Relaxed crystal structures

Y2Sc3Pd4Si6 (Immm), relaxed in r2SCAN:
{"group": "Immm", "cell": {"a": 4.073, "b": 9.491, "c": 13.659}, "sites": [["Y", "4i", 0, 0, 0.2729], ["Sc", "2a", 0, 0, 0], ["Sc", "4h", 0, 0.1708, 0.5], ["Pd", "8l", 0, 0.2659, 0.1635], ["Si", "4j", 0.5, 0, 0.4153], ["Si", "8l", 0, 0.3743, 0.3576]]}

ScPd7Si2 (I4/mmm), relaxed in r2SCAN:
{"group": "I4/mmm", "cell": {"a": 3.964, "c": 19.653}, "sites": [["Sc", "2a", 0, 0, 0], ["Pd", "2b", 0, 0, 0.5], ["Pd", "4d", 0, 0.5, 0.25], ["Pd", "8g", 0, 0.5, 0.1041], ["Si", "4e", 0, 0, 0.3262]]}

YPd2Si2 (I4/mmm), relaxed in PBEsol:
{"group": "I4/mmm", "cell": {"a": 4.099, "c": 9.897}, "sites": [["Y", "2a", 0, 0, 0], ["Pd", "4d", 0, 0.5, 0.25], ["Si", "4e", 0, 0, 0.3829]]}

Sc5Pd3 (P4/mmm), relaxed in r2SCAN:
{"group": "P4/mmm", "cell": {"a": 3.338, "c": 14.018}, "sites": [["Pd", "1a", 0, 0, 0], ["Sc", "2h", 0.5, 0.5, 0.1138], ["Sc", "2g", 0, 0, 0.2717], ["Pd", "2h", 0.5, 0.5, 0.3861], ["Sc", "1b", 0, 0, 0.5]]}
